Relaxed surfaces of Ni2SiZn (Fm-3m)

Miller indices refer to the conventional cell with roughly a = 5.6 Å. A slab's termination, or an adsorbate's site, needn't be the most stable one. Unless it was free, the lattice is the bulk crystal's, which may come from another functional.

A (110) slab (10 Ni, 5 Si and 5 Zn atoms), relaxed in r2SCAN:
20
Lattice="3.9773 0 0 0 5.6247 0 0 0 21.9346" pbc="T T F"
Zn 0 2.812 6.736
Si 0 0 7.007
Ni 1.989 1.336 7.098
Ni 1.989 4.289 7.098
Si 1.989 2.812 8.902
Ni 0 1.433 8.979
Ni 0 4.192 8.979
Zn 1.989 0 9.054
Si 0 0 10.967
Ni 1.989 1.446 10.967
Zn 0 2.812 10.967
Ni 1.989 4.179 10.967
Zn 1.989 0 12.881
Ni 0 1.433 12.956
Si 1.989 2.812 13.032
Ni 0 4.192 12.956
Ni 1.989 1.336 14.837
Ni 1.989 4.289 14.837
Si 0 0 14.927
Zn 0 2.812 15.199

A (110) slab with H added as an adsorbate (1 H, 20 Ni, 10 Si and 10 Zn atoms), relaxed in r2SCAN with the first 24 atoms held:
41
Lattice="3.9773 5.6247 0 -3.9773 5.6247 0 0 0 21.9346" pbc="T T F"
Zn 0 2.812 5.486
Zn 0 8.437 5.486
Si 0 0 5.757
Ni -1.989 4.289 5.848
Ni 1.989 4.289 5.848
Si 0 5.625 5.757
Ni -1.989 6.96 5.848
Ni 1.989 6.96 5.848
Ni 0 1.433 7.729
Si -1.989 2.812 7.652
Si 1.989 2.812 7.652
Ni 0 4.192 7.729
Ni 0 7.058 7.729
Ni 0 9.817 7.729
Zn -1.989 5.625 7.804
Zn 1.989 5.625 7.804
Si 0 0 9.717
Zn 0 2.812 9.717
Ni -1.989 4.179 9.717
Ni 1.989 4.179 9.717
Si 0 5.625 9.717
Ni -1.989 7.071 9.717
Ni 1.989 7.071 9.717
Zn 0 8.437 9.717
Zn 1.989 5.586 11.646
Zn -1.989 5.664 11.646
Ni -0.018 1.443 11.727
Si 1.989 2.812 11.704
Ni -0.018 4.181 11.727
Ni 0.018 7.068 11.727
Ni 0.018 9.806 11.727
Si -1.989 2.812 11.826
Ni 1.989 4.164 13.62
Ni -1.989 4.382 13.604
Ni 1.989 6.867 13.604
Ni -1.989 7.085 13.62
Si 0 0 13.682
Si 0 5.625 13.682
Zn -0.107 2.812 13.964
Zn 0.107 8.437 13.964
H 1.989 2.812 14.606

A (110) slab with H added as an adsorbate (1 H, 20 Ni, 10 Si and 10 Zn atoms), relaxed in r2SCAN with the first 24 atoms held:
41
Lattice="3.9773 5.6247 0 -3.9773 5.6247 0 0 0 21.9346" pbc="T T F"
Zn 0 2.812 5.486
Zn 0 8.437 5.486
Si 0 0 5.757
Ni -1.989 4.289 5.848
Ni 1.989 4.289 5.848
Si 0 5.625 5.757
Ni -1.989 6.96 5.848
Ni 1.989 6.96 5.848
Ni 0 1.433 7.729
Si -1.989 2.812 7.652
Si 1.989 2.812 7.652
Ni 0 4.192 7.729
Ni 0 7.058 7.729
Ni 0 9.817 7.729
Zn -1.989 5.625 7.804
Zn 1.989 5.625 7.804
Si 0 0 9.717
Zn 0 2.812 9.717
Ni -1.989 4.179 9.717
Ni 1.989 4.179 9.717
Si 0 5.625 9.717
Ni -1.989 7.071 9.717
Ni 1.989 7.071 9.717
Zn 0 8.437 9.717
Zn -1.994 5.625 11.629
Zn 1.966 5.625 11.626
Ni -0.004 1.426 11.721
Ni -0.017 4.186 11.724
Ni -0.017 7.063 11.724
Ni -0.004 9.824 11.721
Si 1.978 2.803 11.802
Si 1.978 8.446 11.802
Ni -1.991 4.336 13.64
Ni 1.976 4.272 13.596
Si 3.882 5.625 13.636
Ni -1.991 6.914 13.64
Ni 1.976 6.977 13.596
Si 0.045 5.625 13.651
Zn -0.014 2.818 13.966
Zn -0.014 8.431 13.966
H -2.552 5.625 14.624

A (110) slab with H added as an adsorbate (1 H, 20 Ni, 10 Si and 10 Zn atoms), relaxed in r2SCAN with the first 24 atoms held:
41
Lattice="3.9773 5.6247 0 -3.9773 5.6247 0 0 0 21.9346" pbc="T T F"
Zn 0 2.812 5.486
Zn 0 8.437 5.486
Si 0 0 5.757
Ni -1.989 4.289 5.848
Ni 1.989 4.289 5.848
Si 0 5.625 5.757
Ni -1.989 6.96 5.848
Ni 1.989 6.96 5.848
Ni 0 1.433 7.729
Si -1.989 2.812 7.652
Si 1.989 2.812 7.652
Ni 0 4.192 7.729
Ni 0 7.058 7.729
Ni 0 9.817 7.729
Zn -1.989 5.625 7.804
Zn 1.989 5.625 7.804
Si 0 0 9.717
Zn 0 2.812 9.717
Ni -1.989 4.179 9.717
Ni 1.989 4.179 9.717
Si 0 5.625 9.717
Ni -1.989 7.071 9.717
Ni 1.989 7.071 9.717
Zn 0 8.437 9.717
Zn -2.011 5.62 11.641
Zn 1.955 5.639 11.622
Ni -0.014 1.43 11.72
Ni -0.007 4.199 11.698
Ni -0.024 9.819 11.725
Si 1.964 2.81 11.815
Ni -0.055 7.072 11.751
Si 1.968 8.43 11.756
Ni -1.997 4.218 13.572
Ni 1.981 4.321 13.597
Ni 1.963 6.999 13.578
Si 0.011 5.612 13.667
Si 3.916 5.64 13.664
Ni -2.014 6.882 13.666
Zn 0.001 2.836 13.942
Zn -0.041 8.432 13.987
H -2.874 6.293 14.839
